Relaxed surfaces of LaO2 (C2/m)

Miller indices refer to the conventional cell with roughly a = 6.9 Å, b = 4.1 Å, c = 6.7 Å, beta = 98.0°. A slab's termination, or an adsorbate's site, needn't be the most stable one. Unless it was free, the lattice is the bulk crystal's, which may come from another functional.

A (11-1) slab with H2O added as an adsorbate (2 H, 12 La and 25 O atoms), relaxed in r2SCAN with the first 12 atoms held:
39
Lattice="-2.9175 7.2929 0 -7.9629 0 0 0 0 23.9185" pbc="T T F"
O -6.423 4.148 6.761
O -2.442 4.148 6.761
O -4.482 0.359 7.004
O -0.5 0.359 7.005
La -8.403 5.236 7.412
La -4.421 5.236 7.412
La -6.43 2.015 7.682
La -2.449 2.015 7.682
O -10.449 7.009 7.971
O -6.467 7.01 7.972
O -8.411 3.005 8.524
O -4.429 3.005 8.524
O -8.584 5.677 9.747
O -4.604 5.681 9.745
O -6.621 1.814 10.252
O -2.637 1.803 10.266
La -10.577 6.77 10.569
La -6.605 6.765 10.574
La -4.605 3.494 10.847
La -8.582 3.49 10.855
O -1.66 1.149 11.17
O -5.643 1.164 11.158
O -6.6 4.576 11.677
O -2.622 4.583 11.67
O -10.717 7.248 12.914
O -6.784 7.229 12.92
O -8.713 3.245 13.425
O -4.758 3.266 13.439
La -1.838 0.943 13.741
La -5.823 0.985 13.778
La -6.772 5.003 14.015
La -2.804 4.996 13.995
O -3.77 2.614 14.337
O -7.822 2.611 14.433
O -4.774 6.103 14.662
O -8.766 6.032 14.758
H -8.933 7.011 16.034
O -6.028 0.656 16.42
H -6.822 0.748 16.95

A (11-1) slab with H2O added as an adsorbate (2 H, 12 La and 25 O atoms), relaxed in r2SCAN with the first 12 atoms held:
39
Lattice="-2.9175 7.2929 0 -7.9629 0 0 0 0 23.9185" pbc="T T F"
O -6.423 4.148 6.761
O -2.442 4.148 6.761
O -4.482 0.359 7.004
O -0.5 0.359 7.005
La -8.403 5.236 7.412
La -4.421 5.236 7.412
La -6.43 2.015 7.682
La -2.449 2.015 7.682
O -10.449 7.009 7.971
O -6.467 7.01 7.972
O -8.411 3.005 8.524
O -4.429 3.005 8.524
O -8.577 5.677 9.746
O -4.61 5.675 9.744
O -6.621 1.812 10.258
O -2.642 1.809 10.262
La -10.585 6.769 10.552
La -6.6 6.763 10.581
La -8.578 3.495 10.852
La -4.603 3.492 10.855
O -5.643 1.161 11.161
O -1.661 1.155 11.162
O -6.597 4.572 11.696
O -2.621 4.589 11.658
O -10.755 7.245 12.881
O -6.767 7.275 12.913
O -8.78 3.283 13.43
O -4.677 3.229 13.464
La -5.839 0.957 13.746
La -1.857 0.957 13.745
La -2.777 5.047 13.976
La -6.813 4.987 14.057
O -7.819 2.604 14.335
O -3.867 2.612 14.552
O -8.789 6.126 14.646
O -4.748 6.163 14.707
H -4.884 3.445 15.858
H -5.078 4.953 16.044
O -5.514 4.091 16.243

A (11-1) slab with H2O added as an adsorbate (2 H, 12 La and 25 O atoms), relaxed in r2SCAN with the first 12 atoms held:
39
Lattice="-2.9175 7.2929 0 -7.9629 0 0 0 0 23.9185" pbc="T T F"
O -6.423 4.148 6.761
O -2.442 4.148 6.761
O -4.482 0.359 7.004
O -0.5 0.359 7.005
La -8.403 5.236 7.412
La -4.421 5.236 7.412
La -6.43 2.015 7.682
La -2.449 2.015 7.682
O -10.449 7.009 7.971
O -6.467 7.01 7.972
O -8.411 3.005 8.524
O -4.429 3.005 8.524
O -8.571 5.679 9.747
O -4.615 5.677 9.742
O -6.62 1.815 10.256
O -2.64 1.801 10.264
La -10.579 6.77 10.55
La -6.605 6.762 10.588
La -8.575 3.497 10.853
La -4.6 3.491 10.852
O -1.655 1.141 11.152
O -5.648 1.17 11.174
O -2.628 4.603 11.639
O -6.585 4.568 11.721
O -10.721 7.246 12.897
O -6.791 7.274 12.92
O -8.827 3.279 13.367
O -4.615 3.186 13.467
La -1.853 0.938 13.704
La -5.852 0.943 13.789
La -2.771 5.035 13.978
La -6.78 4.973 14.076
O -7.882 2.641 14.311
O -3.733 2.639 14.533
O -4.777 6.104 14.64
O -8.759 6.108 14.706
H -4.807 2.905 15.633
O -5.747 2.974 16.003
H -5.682 2.906 16.957

A (11-1) slab with H2O added as an adsorbate (2 H, 12 La and 25 O atoms), relaxed in r2SCAN with the first 12 atoms held:
39
Lattice="-2.9175 7.2929 0 -7.9629 0 0 0 0 23.9185" pbc="T T F"
O -6.423 4.148 6.761
O -2.442 4.148 6.761
O -4.482 0.359 7.004
O -0.5 0.359 7.005
La -8.403 5.236 7.412
La -4.421 5.236 7.412
La -6.43 2.015 7.682
La -2.449 2.015 7.682
O -10.449 7.009 7.971
O -6.467 7.01 7.972
O -8.411 3.005 8.524
O -4.429 3.005 8.524
O -4.611 5.691 9.746
O -8.583 5.68 9.754
O -6.62 1.812 10.239
O -2.622 1.784 10.285
La -10.571 6.769 10.581
La -6.609 6.761 10.596
La -8.577 3.488 10.849
La -4.597 3.489 10.829
O -5.64 1.168 11.147
O -1.652 1.134 11.2
O -2.625 4.58 11.649
O -6.578 4.56 11.671
O -10.684 7.197 12.957
O -6.787 7.169 12.973
O -8.756 3.3 13.376
O -4.748 3.275 13.426
La -1.792 0.912 13.765
La -5.802 1.037 13.854
La -6.691 4.956 13.998
La -2.814 4.952 13.974
O -3.703 2.601 14.232
O -7.825 2.641 14.322
O -4.745 6.049 14.649
O -8.734 5.861 14.971
H -8.805 6.498 15.721
O -6.035 0.933 16.102
H -6.116 1.301 16.981

A (11-1) slab (12 La and 24 O atoms), relaxed in r2SCAN with the first 12 atoms held:
36
Lattice="-2.9175 7.2929 0 -7.9629 0 0 0 0 23.9185" pbc="T T F"
O -6.423 4.148 6.761
O -2.442 4.148 6.761
O -4.482 0.359 7.004
O -0.5 0.359 7.005
La -8.403 5.236 7.412
La -4.421 5.236 7.412
La -6.43 2.015 7.682
La -2.449 2.015 7.682
O -10.449 7.009 7.971
O -6.467 7.01 7.972
O -8.411 3.005 8.524
O -4.429 3.005 8.524
O -8.583 5.677 9.745
O -4.602 5.678 9.745
O -6.619 1.806 10.259
O -2.636 1.804 10.262
La -10.579 6.761 10.562
La -6.599 6.761 10.562
La -8.572 3.493 10.856
La -4.591 3.493 10.857
O -5.635 1.156 11.157
O -1.652 1.154 11.159
O -6.585 4.575 11.674
O -2.604 4.576 11.674
O -10.74 7.247 12.893
O -6.761 7.247 12.893
O -8.701 3.243 13.446
O -4.719 3.242 13.447
La -5.824 0.946 13.739
La -1.843 0.947 13.736
La -6.768 5.019 14.006
La -2.786 5.02 14.006
O -7.768 2.599 14.412
O -3.786 2.599 14.413
O -8.746 6.106 14.659
O -4.765 6.107 14.656
